Relaxed structures from a DFT study of a vacancy of B in free-standing monolayer h-BN

They can include metastable forms and reference structures, such as a clean host or a free molecule. Learned potentials proposed many of the starting structures, and made any amorphous part.

A slab (B80N81, net moment 1 μB), relaxed in rev-vdW-DF2:
161
Lattice="22.5838 0 0 -11.2919 19.5581 0 0 0 16" pbc="T T F"
N 0.035 1.576 7.765
B 1.286 2.189 7.911
B 21.333 2.155 7.915
N -1.243 3.625 7.916
N 1.269 3.649 7.924
B -2.504 4.342 7.934
B 0.007 4.355 7.917
N -2.504 5.793 7.933
N 0.004 5.803 7.932
B -3.76 6.518 7.945
B -1.252 6.523 7.935
B 1.258 6.527 7.949
N -3.762 7.968 7.948
N -1.255 7.972 7.944
B -2.51 8.695 7.949
B 2.483 0.039 8.02
B 5.008 0.011 8.03
B 7.522 0.003 8.037
B 10.035 0 8.043
N 10.039 1.449 8.041
N 12.55 1.447 8.045
N 20.083 1.444 8.008
N 2.53 1.473 7.999
N 5.025 1.457 8.032
N 7.53 1.451 8.038
B 3.779 2.19 8.01
B 6.28 2.179 8.031
B 8.786 2.174 8.036
B 11.295 2.172 8.038
B 13.806 2.17 8.04
B 16.317 2.17 8.037
B 18.828 2.168 8.008
N 3.776 3.636 7.989
N 6.28 3.627 8.021
N 8.788 3.622 8.028
N 11.297 3.62 8.027
N 13.807 3.619 8.022
N 16.317 3.618 8.006
N 18.827 3.617 7.964
B 7.535 4.349 8.02
B 10.043 4.345 8.022
B 12.552 4.344 8.017
B 15.062 4.343 8.004
B 17.572 4.342 7.976
B 2.524 4.362 7.958
B 5.029 4.356 8.002
N 2.516 5.808 7.961
N 5.025 5.803 7.993
N 7.533 5.797 8.01
N 10.042 5.793 8.01
N 12.552 5.792 8.001
N 15.061 5.792 7.985
N 17.57 5.792 7.959
B 3.77 6.528 7.979
B 6.279 6.523 8
B 8.788 6.519 8.006
B 11.297 6.516 8
B 13.806 6.516 7.987
B 16.315 6.516 7.968
N 1.255 7.975 7.958
N 3.766 7.974 7.982
N 6.276 7.97 7.998
N 8.786 7.966 7.999
N 11.296 7.965 7.99
N 13.805 7.965 7.976
N 16.314 7.966 7.961
B -5.017 8.692 7.955
B -0.001 8.697 7.956
B 2.51 8.697 7.975
B 5.021 8.695 7.993
B 7.531 8.691 7.999
B 10.04 8.688 7.993
B 12.55 8.688 7.98
B 15.059 8.69 7.967
N -5.02 10.142 7.96
N -2.512 10.144 7.96
N -0.003 10.145 7.97
N 2.507 10.145 7.986
N 5.017 10.142 8
N 7.527 10.138 8.001
N 10.038 10.136 7.99
N 12.549 10.136 7.974
N 15.057 10.139 7.965
B -6.275 10.867 7.965
B -3.767 10.869 7.965
B -1.258 10.869 7.972
B 1.252 10.869 7.985
B 3.762 10.867 8
B 6.272 10.862 8.006
B 8.782 10.858 7.999
B 11.293 10.858 7.981
B 13.802 10.862 7.969
N -6.278 12.318 7.972
N -3.769 12.318 7.978
N -1.259 12.318 7.987
N 1.25 12.317 8.001
N 3.76 12.314 8.014
N 6.269 12.309 8.018
N 8.779 12.305 8.007
N 11.291 12.305 7.982
N 13.8 12.311 7.971
B -5.024 13.043 7.981
B -2.515 13.043 7.99
B -0.005 13.041 8.002
B 2.505 13.04 8.017
B 5.015 13.036 8.026
B 7.524 13.029 8.022
B 10.034 13.025 8
B 12.545 13.03 7.976
B 15.051 13.042 7.974
N -7.537 14.494 7.984
N -5.027 14.493 7.994
N -2.516 14.491 8.005
N -0.005 14.49 8.018
N 2.505 14.488 8.033
N 5.013 14.484 8.044
N 7.52 14.475 8.041
N 10.031 14.47 8.014
N 12.543 14.478 7.979
B -6.283 15.218 7.996
B -3.772 15.216 8.007
B -1.261 15.215 8.019
B 1.25 15.213 8.033
B 3.76 15.21 8.048
B 8.776 15.191 8.045
B 11.285 15.189 7.997
B 13.787 15.215 7.987
N 11.281 16.629 8.011
N -8.797 16.67 7.999
N -6.286 16.668 8.01
N -3.773 16.665 8.021
N -1.26 16.663 8.032
N 1.251 16.661 8.046
B -7.544 17.394 8.012
B -5.029 17.39 8.022
B -2.516 17.387 8.031
B -0.004 17.386 8.042
B 12.5 17.387 8.009
N -9.984 18.802 8.034
N -7.544 18.841 8.025
N -5.029 18.838 8.032
N -2.515 18.836 8.039
N -0.002 18.834 8.047
B 12.547 -0.001 8.052
B 20.092 0.006 8.095
N 15.061 1.446 8.052
N 17.573 1.445 8.051
B 6.268 15.205 8.055
N 8.767 16.634 8.081
N 3.761 16.659 8.062
N 6.268 16.653 8.075
B 10.039 17.349 8.094
B 2.507 17.384 8.057
B 5.017 17.381 8.074
B 7.524 17.374 8.09
N 2.511 18.833 8.06
N 5.023 18.83 8.078
N 7.532 18.822 8.095
B 3.768 19.556 8.065
B 6.28 19.555 8.079
N 9.945 18.739 8.235

A slab (B143N144, net moment 1 μB), relaxed in r2SCAN+rVV10:
287
Lattice="29.9931 0 0 -14.9966 25.9748 0 0 0 16" pbc="T T F"
N 0.023 1.593 7.75
B 1.285 2.184 7.896
B 28.732 2.16 7.903
N -1.245 3.618 7.905
N 1.264 3.635 7.91
B -2.499 4.332 7.926
B 0.006 4.34 7.907
B 2.514 4.347 7.943
N -2.497 5.775 7.929
N 0.003 5.782 7.923
N 2.507 5.787 7.948
B -3.748 6.495 7.942
B -1.248 6.499 7.929
B 1.254 6.503 7.938
N -3.748 7.938 7.946
N -1.249 7.942 7.939
N 1.252 7.945 7.947
B -2.499 8.661 7.945
B 0.001 8.664 7.946
B 2.499 0.035 7.99
B 5 0.008 8.001
B 7.498 0.003 8.002
B 9.998 0.001 7.996
B 12.497 0 7.989
B 14.996 0 7.986
B 17.496 -0.001 7.99
B 19.995 -0.001 8.003
B 22.494 -0.002 8.023
N 7.503 1.446 8.004
N 10 1.444 7.996
N 12.499 1.443 7.989
N 14.998 1.443 7.985
N 17.497 1.442 7.988
N 19.996 1.442 7.997
N 22.496 1.441 8.013
N 24.995 1.442 8.025
N 27.493 1.443 7.994
N 2.52 1.465 7.976
N 5.008 1.451 8.005
B 3.766 2.181 7.988
B 6.257 2.171 8.002
B 8.752 2.167 7.999
B 11.25 2.166 7.992
B 13.748 2.165 7.986
B 16.247 2.164 7.985
B 18.747 2.164 7.989
B 21.246 2.163 7.999
B 23.745 2.163 8.007
B 26.243 2.165 7.99
N 3.761 3.622 7.97
N 6.256 3.614 7.995
N 8.753 3.61 7.996
N 11.251 3.608 7.99
N 13.749 3.607 7.984
N 16.248 3.607 7.982
N 18.747 3.607 7.984
N 21.247 3.606 7.988
N 23.746 3.607 7.982
N 26.246 3.607 7.951
B 5.009 4.34 7.981
B 7.505 4.334 7.993
B 10.002 4.331 7.991
B 12.5 4.33 7.985
B 14.999 4.329 7.981
B 17.498 4.328 7.981
B 19.997 4.328 7.982
B 22.496 4.328 7.979
B 24.996 4.329 7.961
N 5.006 5.782 7.975
N 7.504 5.777 7.987
N 10.002 5.774 7.987
N 12.5 5.772 7.982
N 14.999 5.771 7.979
N 17.498 5.771 7.977
N 19.997 5.771 7.975
N 22.497 5.771 7.968
N 24.996 5.772 7.951
B 3.756 6.504 7.963
B 6.255 6.501 7.98
B 8.753 6.497 7.985
B 11.251 6.495 7.983
B 13.75 6.493 7.979
B 16.249 6.493 7.976
B 18.748 6.492 7.975
B 21.247 6.493 7.97
B 23.746 6.493 7.959
N 3.753 7.945 7.964
N 6.253 7.943 7.977
N 8.752 7.939 7.981
N 11.25 7.937 7.979
N 13.749 7.936 7.976
N 16.249 7.935 7.974
N 18.748 7.935 7.971
N 21.247 7.936 7.967
N 23.746 7.937 7.957
B -4.998 8.659 7.953
B 2.502 8.665 7.958
B 5.003 8.665 7.971
B 7.502 8.662 7.978
B 10.001 8.659 7.979
B 12.5 8.658 7.977
B 14.999 8.657 7.974
B 17.498 8.657 7.972
B 19.997 8.657 7.969
B 22.496 8.658 7.963
N -4.998 10.102 7.958
N -2.499 10.104 7.953
N 0 10.106 7.955
N 2.5 10.107 7.963
N 5.001 10.106 7.972
N 7.5 10.104 7.976
N 10 10.102 7.976
N 12.499 10.1 7.974
N 14.999 10.1 7.972
N 17.498 10.1 7.97
N 19.997 10.1 7.968
N 22.496 10.101 7.964
B -6.248 10.823 7.962
B -3.749 10.825 7.958
B -1.25 10.826 7.957
B 1.25 10.827 7.961
B 3.75 10.827 7.969
B 6.251 10.826 7.975
B 8.75 10.824 7.976
B 11.249 10.822 7.975
B 13.749 10.821 7.972
B 16.248 10.821 7.97
B 18.747 10.821 7.968
B 21.246 10.822 7.966
N -6.249 12.266 7.966
N -3.75 12.268 7.964
N -1.251 12.269 7.964
N 1.249 12.269 7.967
N 3.749 12.269 7.972
N 6.249 12.268 7.975
N 8.748 12.266 7.975
N 11.248 12.264 7.973
N 13.748 12.263 7.97
N 16.248 12.263 7.968
N 18.747 12.264 7.967
N 21.246 12.265 7.967
B -7.498 12.988 7.967
B -5 12.989 7.967
B -2.501 12.99 7.966
B -0.001 12.99 7.968
B 2.499 12.99 7.971
B 4.999 12.989 7.975
B 7.498 12.987 7.976
B 9.998 12.985 7.975
B 12.498 12.984 7.972
B 14.998 12.984 7.968
B 17.497 12.985 7.967
B 19.996 12.986 7.967
N -7.499 14.431 7.969
N -5 14.432 7.97
N -2.501 14.432 7.971
N -0.002 14.433 7.972
N 2.498 14.432 7.974
N 4.997 14.431 7.977
N 7.497 14.429 7.978
N 9.996 14.427 7.976
N 12.497 14.426 7.972
N 14.997 14.426 7.967
N 17.497 14.427 7.965
N 19.996 14.429 7.967
B 8.746 15.149 7.979
B 11.246 15.147 7.976
B 13.747 15.146 7.971
B 16.247 15.147 7.966
B 18.746 15.15 7.965
B -8.748 15.152 7.968
B -6.25 15.153 7.97
B -3.751 15.154 7.972
B -1.252 15.154 7.973
B 1.248 15.154 7.975
B 3.747 15.153 7.977
B 6.247 15.151 7.979
N -8.749 16.595 7.968
N -6.25 16.596 7.972
N -3.751 16.597 7.974
N -1.252 16.597 7.976
N 1.247 16.596 7.978
N 3.747 16.595 7.98
N 6.246 16.594 7.983
N 8.745 16.591 7.984
N 11.244 16.589 7.981
N 13.745 16.588 7.973
N 16.246 16.59 7.965
N 18.746 16.593 7.965
B -9.999 17.316 7.967
B -7.5 17.318 7.971
B -5.001 17.318 7.974
B -2.502 17.318 7.976
B -0.002 17.318 7.978
B 2.497 17.317 7.98
B 4.996 17.316 7.984
B 7.495 17.313 7.987
B 9.994 17.31 7.987
B 12.494 17.308 7.982
B 14.995 17.309 7.97
B 17.496 17.312 7.965
N 12.492 18.749 7.993
N -10 18.76 7.968
N -7.501 18.761 7.973
N -5.002 18.761 7.977
N -2.502 18.761 7.979
N -0.003 18.761 7.98
N 2.497 18.76 7.983
N 4.995 18.758 7.988
N 7.494 18.756 7.995
N 9.992 18.752 7.998
N 14.995 18.75 7.974
N 17.495 18.755 7.965
B -8.751 19.483 7.973
B -6.251 19.483 7.977
B -3.752 19.483 7.979
B -1.252 19.482 7.98
B 1.247 19.482 7.983
B 3.746 19.481 7.988
B 6.245 19.479 7.996
B 8.743 19.475 8.004
B 11.242 19.469 8.005
B 13.743 19.467 7.991
B 16.244 19.471 7.97
B 18.743 19.48 7.968
N -11.251 20.925 7.973
N -8.752 20.926 7.978
N -6.252 20.926 7.981
N -3.752 20.926 7.982
N -1.252 20.925 7.982
N 1.247 20.924 7.985
N 3.746 20.923 7.991
N 6.245 20.922 8.004
N 8.742 20.918 8.019
N 11.238 20.911 8.026
N 13.74 20.907 8.009
N 16.244 20.913 7.973
B -10.002 21.648 7.98
B -7.502 21.648 7.983
B -5.002 21.647 7.984
B -2.502 21.647 7.983
B -0.002 21.646 7.984
B 2.497 21.645 7.989
B 4.996 21.644 8
B 7.494 21.642 8.017
B 9.991 21.637 8.033
B 12.489 21.624 8.037
B 14.991 21.623 7.995
B 17.489 21.641 7.977
N -12.501 23.087 7.986
N -10.002 23.092 7.988
N -7.502 23.091 7.99
N -5.001 23.09 7.989
N -2.501 23.09 7.986
N -0.002 23.089 7.985
N 2.497 23.088 7.99
N 4.996 23.087 8.004
N 7.494 23.085 8.026
N 14.988 23.06 8.012
B -11.254 23.814 7.99
B -8.752 23.813 7.993
B -6.251 23.812 7.992
B -3.751 23.811 7.989
B -1.251 23.811 7.986
B 1.248 23.81 7.987
B 3.747 23.809 7.997
B 6.246 23.808 8.015
B 8.744 23.806 8.042
B 16.215 23.794 7.997
N -13.653 25.2 7.994
N 8.746 25.249 8.042
N -11.248 25.258 7.997
N -8.75 25.256 8.001
N -6.25 25.255 7.998
N -3.75 25.254 7.991
N -1.25 25.254 7.987
N 1.249 25.253 7.987
N 3.748 25.252 7.996
N 6.248 25.251 8.015
B 24.991 -0.002 8.052
B 27.491 0.011 8.088
N 9.99 23.081 8.052
N 12.48 23.063 8.076
B 11.24 23.8 8.076
B 13.747 23.77 8.096
N 11.24 25.244 8.08
N 13.627 25.158 8.25

A slab (B80N81, charge -1, net moment 2 μB), relaxed in rev-vdW-DF2:
161
Lattice="22.5838 0 0 -11.2919 19.5581 0 0 0 16" pbc="T T F"
B 2.488 0.004 8.019
B 10.037 -0.002 8.005
B 12.547 -0.002 8.001
B 20.096 0.004 8.011
N 5.025 1.449 8.02
N 7.531 1.448 8.014
N 10.038 1.448 8.007
N 12.546 1.448 8.003
N 15.053 1.448 8.003
N 17.559 1.449 8.008
N 0 1.522 8.025
N 2.522 1.456 8.024
N 20.061 1.456 8.016
B 1.248 2.153 8.025
B 3.759 2.17 8.022
B 6.27 2.171 8.016
B 8.781 2.171 8.009
B 11.292 2.172 8.004
B 13.803 2.171 8.002
B 16.313 2.171 8.006
B 18.824 2.17 8.013
B 21.336 2.153 8.021
N -1.258 3.632 8.019
N 1.258 3.632 8.023
N 3.768 3.627 8.02
N 6.275 3.623 8.014
N 8.783 3.622 8.006
N 11.292 3.621 8.001
N 13.8 3.622 8
N 16.308 3.623 8.005
N 18.816 3.627 8.012
B -2.506 4.344 8.014
B 0 4.342 8.019
B 2.506 4.344 8.019
B 5.015 4.345 8.014
B 7.526 4.345 8.007
B 10.036 4.345 8.001
B 12.547 4.345 7.998
B 15.058 4.345 8
B 17.569 4.345 8.006
N -2.51 5.801 8.009
N 0 5.802 8.013
N 2.51 5.801 8.012
N 5.019 5.798 8.007
N 7.528 5.796 8
N 10.037 5.795 7.994
N 12.546 5.795 7.992
N 15.056 5.796 7.995
N 17.564 5.798 8.002
B -3.762 6.519 8.002
B -1.253 6.519 8.008
B 1.253 6.519 8.009
B 3.762 6.519 8.006
B 6.271 6.519 7.999
B 8.781 6.519 7.993
B 11.292 6.519 7.989
B 13.802 6.519 7.99
B 16.313 6.519 7.996
N -3.764 7.971 7.996
N -1.255 7.972 8.001
N 1.255 7.972 8.001
N 3.764 7.971 7.997
N 6.273 7.969 7.991
N 8.782 7.968 7.985
N 11.292 7.968 7.983
N 13.802 7.968 7.984
N 16.311 7.969 7.99
B -5.017 8.693 7.991
B -2.508 8.693 7.996
B 0 8.693 7.998
B 2.508 8.693 7.995
B 5.017 8.693 7.99
B 7.527 8.693 7.984
B 10.037 8.694 7.981
B 12.547 8.694 7.981
B 15.057 8.693 7.985
N -5.017 10.142 7.986
N -2.509 10.143 7.99
N 0 10.144 7.991
N 2.509 10.143 7.988
N 5.017 10.142 7.983
N 7.527 10.141 7.978
N 10.037 10.141 7.976
N 12.547 10.141 7.977
N 15.057 10.141 7.981
B -6.272 10.867 7.983
B -3.763 10.866 7.988
B -1.254 10.866 7.989
B 1.254 10.866 7.988
B 3.763 10.866 7.983
B 6.272 10.867 7.979
B 8.782 10.868 7.975
B 11.292 10.868 7.975
B 13.802 10.868 7.978
N -6.271 12.313 7.984
N -3.762 12.314 7.987
N -1.254 12.315 7.987
N 1.254 12.315 7.984
N 3.762 12.314 7.98
N 6.271 12.313 7.976
N 8.78 12.312 7.975
N 11.292 12.312 7.976
N 13.803 12.312 7.979
B -7.527 13.041 7.984
B -5.018 13.039 7.987
B -2.509 13.039 7.988
B 0 13.039 7.986
B 2.509 13.039 7.982
B 5.018 13.039 7.979
B 7.527 13.041 7.977
B 10.037 13.042 7.977
B 12.547 13.042 7.98
N -7.523 14.484 7.99
N -5.015 14.485 7.992
N -2.507 14.486 7.991
N 0 14.487 7.988
N 2.507 14.486 7.984
N 5.015 14.485 7.981
N 7.523 14.484 7.98
N 10.035 14.482 7.982
N 12.549 14.482 7.986
B -8.783 15.216 7.992
B -6.273 15.213 7.995
B -3.763 15.212 7.994
B -1.254 15.211 7.992
B 1.254 15.211 7.988
B 3.763 15.212 7.985
B 6.273 15.213 7.983
B 8.783 15.216 7.985
B 11.292 15.217 7.989
N 11.292 16.645 7.998
N -8.775 16.653 8.002
N -6.268 16.657 8.003
N -3.76 16.658 8.001
N -1.253 16.659 7.997
N 1.253 16.659 7.992
N 3.76 16.658 7.99
N 6.268 16.657 7.99
N 8.775 16.653 7.993
B -7.532 17.387 8.007
B -5.02 17.384 8.006
B -2.509 17.384 8.002
B 0 17.384 7.997
B 2.509 17.384 7.993
B 5.02 17.384 7.993
B 7.532 17.387 7.996
B 10.051 17.401 8.001
B 12.532 17.401 8.006
N -9.974 18.797 8.016
N -7.518 18.831 8.016
N -5.013 18.831 8.012
N -2.507 18.832 8.007
N 0 18.832 8.001
N 2.507 18.832 7.998
N 5.013 18.831 7.999
N 7.518 18.831 8.004
N 9.974 18.797 8.01
B -6.277 19.556 8.017
B -3.765 19.556 8.011
B 3.765 19.556 8
B 6.277 19.556 8.004

A slab (B143N144, charge -1, net moment 2 μB), relaxed in r2SCAN+rVV10:
287
Lattice="29.9931 0 0 -14.9966 25.9748 0 0 0 16" pbc="T T F"
N 9.996 14.43 7.942
N 12.496 14.43 7.936
N 14.997 14.43 7.94
B 8.747 15.153 7.942
B 11.247 15.154 7.932
B 13.747 15.154 7.932
B 16.247 15.154 7.942
N 8.746 16.594 7.931
N 11.246 16.594 7.921
N 13.746 16.594 7.923
N 16.247 16.594 7.937
B 7.497 17.317 7.938
B 9.997 17.318 7.923
B 12.496 17.319 7.919
B 14.997 17.32 7.929
B 17.497 17.319 7.949
N 7.495 18.758 7.936
N 9.994 18.757 7.92
N 12.495 18.757 7.918
N 14.997 18.757 7.93
B 6.247 19.481 7.949
B 8.747 19.482 7.928
B 11.246 19.484 7.92
B 13.746 19.486 7.926
B 16.247 19.486 7.946
N 8.743 20.921 7.933
N 11.242 20.921 7.926
N 13.744 20.918 7.934
B 7.498 21.645 7.947
B 9.997 21.648 7.933
B 12.497 21.651 7.935
N 9.992 23.085 7.945
N 12.491 23.082 7.948
B 2.477 0.005 8.036
B 14.997 -0.001 8.046
B 17.496 -0.001 8.022
B 19.996 -0.002 7.998
B 22.497 -0.002 7.982
B 24.999 -0.003 7.977
B 27.516 0.005 7.985
N 14.997 1.442 8.049
N 17.495 1.442 8.026
N 19.993 1.442 8.005
N 22.491 1.442 7.992
N 24.988 1.444 7.991
N 0 1.513 8.025
N 27.481 1.45 8.001
B 1.243 2.143 8.042
B 28.75 2.143 8.018
B 16.247 2.163 8.037
B 18.747 2.163 8.017
B 21.247 2.162 8.001
B 23.748 2.162 7.996
B 26.249 2.162 8.001
N -1.253 3.617 8.028
N 1.253 3.617 8.05
N 16.246 3.607 8.035
N 18.745 3.607 8.018
N 21.244 3.607 8.006
N 23.742 3.609 8.004
N 26.24 3.613 8.012
B -2.495 4.326 8.022
B 0 4.324 8.04
B 14.997 4.328 8.041
B 17.497 4.328 8.024
B 19.997 4.328 8.011
B 22.498 4.327 8.006
B 24.998 4.327 8.009
N -2.5 5.778 8.025
N 0 5.779 8.041
N 12.497 5.772 8.046
N 14.997 5.772 8.031
N 17.496 5.772 8.018
N 19.995 5.772 8.009
N 22.494 5.773 8.007
N 24.993 5.776 8.013
B -3.746 6.493 8.018
B -1.248 6.493 8.032
B 1.248 6.493 8.046
B 11.246 6.493 8.044
B 13.746 6.493 8.031
B 16.247 6.493 8.019
B 18.747 6.493 8.01
B 21.247 6.493 8.006
B 23.747 6.493 8.009
N -3.749 7.941 8.016
N -1.25 7.942 8.028
N 1.25 7.942 8.038
N 3.749 7.941 8.044
N 6.249 7.939 8.044
N 8.748 7.938 8.037
N 11.247 7.937 8.026
N 13.747 7.937 8.015
N 16.246 7.937 8.006
N 18.746 7.937 8.001
N 21.245 7.938 8.002
N 23.744 7.939 8.007
B -4.997 8.658 8.01
B -2.498 8.659 8.02
B 0 8.659 8.029
B 2.498 8.659 8.036
B 4.997 8.658 8.036
B 7.497 8.658 8.031
B 9.996 8.658 8.022
B 12.496 8.658 8.011
B 14.997 8.658 8.002
B 17.497 8.658 7.997
B 19.997 8.658 7.997
B 22.497 8.658 8.002
N -4.999 10.104 8.006
N -2.499 10.105 8.015
N 0 10.106 8.021
N 2.499 10.105 8.023
N 4.999 10.104 8.019
N 7.498 10.103 8.011
N 9.997 10.102 8
N 12.497 10.101 7.991
N 14.997 10.101 7.985
N 17.496 10.101 7.984
N 19.996 10.102 7.989
N 22.495 10.103 7.997
B -6.247 10.823 7.999
B -3.748 10.823 8.009
B -1.249 10.824 8.016
B 1.249 10.824 8.018
B 3.748 10.823 8.014
B 6.247 10.823 8.006
B 8.747 10.823 7.995
B 11.247 10.823 7.985
B 13.747 10.823 7.978
B 16.247 10.823 7.977
B 18.746 10.823 7.981
B 21.246 10.823 7.989
N -6.248 12.267 7.996
N -3.749 12.268 8.006
N -1.25 12.269 8.01
N 1.25 12.269 8.008
N 3.749 12.268 8
N 6.248 12.267 7.988
N 8.747 12.266 7.974
N 11.247 12.266 7.964
N 13.747 12.266 7.959
N 16.246 12.266 7.962
N 18.746 12.266 7.971
N 21.246 12.266 7.983
B -7.497 12.988 7.989
B -4.998 12.988 8.001
B -2.499 12.988 8.007
B 0 12.988 8.007
B 2.499 12.988 8
B 4.998 12.988 7.987
B 7.497 12.988 7.972
B 9.997 12.988 7.959
B 12.497 12.989 7.952
B 14.997 12.989 7.953
B 17.496 12.989 7.961
B 19.996 12.988 7.974
N -7.497 14.43 7.988
N -4.998 14.431 8.001
N -2.499 14.432 8.007
N 0 14.432 8.003
N 2.499 14.432 7.991
N 4.998 14.431 7.974
N 7.497 14.43 7.956
N 17.497 14.43 7.952
N 19.997 14.43 7.97
B -8.747 15.153 7.979
B -6.248 15.152 7.996
B -3.749 15.152 8.006
B -1.249 15.152 8.006
B 1.25 15.152 7.996
B 3.749 15.152 7.98
B 6.248 15.152 7.96
B 18.746 15.154 7.959
N -8.746 16.594 7.982
N -6.247 16.594 8.001
N -3.748 16.595 8.011
N -1.249 16.595 8.008
N 1.249 16.595 7.995
N 3.748 16.595 7.974
N 6.247 16.594 7.951
N 18.748 16.594 7.959
B -9.997 17.318 7.974
B -7.497 17.317 7.996
B -4.998 17.317 8.011
B -2.499 17.317 8.014
B 0 17.317 8.005
B 2.499 17.316 7.985
B 4.998 17.317 7.961
N -9.994 18.757 7.981
N -7.495 18.758 8.006
N -4.996 18.758 8.02
N -2.498 18.759 8.022
N 0 18.759 8.01
N 2.498 18.759 7.987
N 4.996 18.758 7.96
N 17.499 18.757 7.954
B -11.246 19.484 7.974
B -8.747 19.482 8.001
B -6.248 19.481 8.02
B -3.748 19.481 8.028
B -1.249 19.481 8.021
B 1.25 19.481 8.002
B 3.748 19.481 7.976
N -11.242 20.921 7.987
N -8.743 20.921 8.015
N -6.245 20.922 8.034
N -3.747 20.923 8.04
N -1.249 20.923 8.031
N 1.249 20.923 8.009
N 3.747 20.923 7.981
N 6.245 20.922 7.953
N 16.249 20.918 7.957
B -9.997 21.647 8.01
B -7.498 21.645 8.034
B -4.998 21.645 8.045
B -2.499 21.645 8.042
B 0 21.645 8.025
B 2.499 21.645 7.999
B 4.998 21.645 7.971
B -12.497 21.651 7.981
B 14.997 21.652 7.952
N -12.491 23.082 7.999
N -9.992 23.085 8.028
N -7.494 23.086 8.05
N 0 23.087 8.034
N 2.498 23.087 8.008
N 4.996 23.087 7.979
N 7.493 23.086 7.956
N 14.997 23.074 7.968
B -11.252 23.813 8.024
B -8.75 23.809 8.048
B -1.25 23.809 8.048
B 1.25 23.809 8.025
B 3.749 23.809 7.998
B 6.249 23.809 7.973
B 8.749 23.809 7.957
B 11.252 23.813 7.954
B 13.762 23.827 7.966
B 16.231 23.827 7.994
N -13.686 25.218 8.015
N 13.686 25.218 7.98
N -11.238 25.251 8.042
N 1.249 25.252 8.032
N 3.747 25.252 8.006
N 6.245 25.251 7.983
N 8.742 25.251 7.97
N 11.238 25.251 7.97
B 7.496 -0.002 8.075
B 9.997 -0.002 8.077
B 12.497 -0.001 8.067
N 5.005 1.444 8.071
N 7.502 1.442 8.082
N 10 1.442 8.081
N 12.498 1.442 8.069
N 2.512 1.45 8.051
B 3.744 2.162 8.065
B 6.245 2.162 8.079
B 8.746 2.163 8.082
B 11.246 2.163 8.075
B 13.747 2.163 8.058
N 3.753 3.613 8.069
N 6.251 3.609 8.079
N 8.749 3.608 8.079
N 11.248 3.607 8.07
N 13.747 3.607 8.054
B 2.495 4.326 8.059
B 4.995 4.327 8.072
B 7.495 4.327 8.076
B 9.996 4.328 8.071
B 12.496 4.328 8.058
N 2.5 5.778 8.056
N 5 5.776 8.065
N 7.499 5.773 8.066
N 9.998 5.772 8.059
B 3.746 6.493 8.056
B 6.246 6.493 8.059
B 8.746 6.493 8.055
N -4.996 23.087 8.059
N -2.498 23.087 8.053
B -6.249 23.809 8.062
B -3.749 23.809 8.062
N -8.742 25.251 8.064
N -6.245 25.251 8.074
N -3.747 25.252 8.071
N -1.249 25.252 8.056
B -10.003 25.972 8.06
